Relaxed crystal structures

Mg6IrTl2 (P-62m), relaxed in r2SCAN:
{"group": "P-62m", "cell": {"a": 8.071, "c": 3.326}, "sites": [["Mg", "3f", 0.3546, 0, 0], ["Mg", "3g", 0.7422, 0, 0.5], ["Ir", "1a", 0, 0, 0], ["Tl", "2d", "1/3", "2/3", 0.5]]}

Mg3Ir2P2 (C2/m), relaxed in r2SCAN:
{"group": "C2/m", "cell": {"a": 9.389, "b": 3.963, "c": 6.467, "beta": 108.97}, "sites": [["Mg", "2c", 0, 0, 0.5], ["Mg", "4i", 0.6089, 0, 0.2197], ["Ir", "4i", 0.8656, 0, 0.0854], ["P", "4i", 0.3285, 0, 0.2667]]}

Mg3Os2P2 (C2/m), relaxed in r2SCAN:
{"group": "C2/m", "cell": {"a": 9.456, "b": 3.918, "c": 6.638, "beta": 109.59}, "sites": [["Mg", "2c", 0, 0, 0.5], ["Mg", "4i", 0.6076, 0, 0.2185], ["Os", "4i", 0.8652, 0, 0.0841], ["P", "4i", 0.3297, 0, 0.2539]]}

Mg3Os2P2 (Cmcm), relaxed in r2SCAN:
{"group": "Cmcm", "cell": {"a": 3.438, "b": 9.96, "c": 13.212}, "sites": [["Mg", "4c", 0, 0.0137, 0.25], ["Mg", "8f", 0, 0.3087, 0.602], ["Os", "4a", 0, 0, 0], ["Os", "4c", 0, 0.2974, 0.25], ["P", "8f", 0, 0.4079, 0.1004]]}
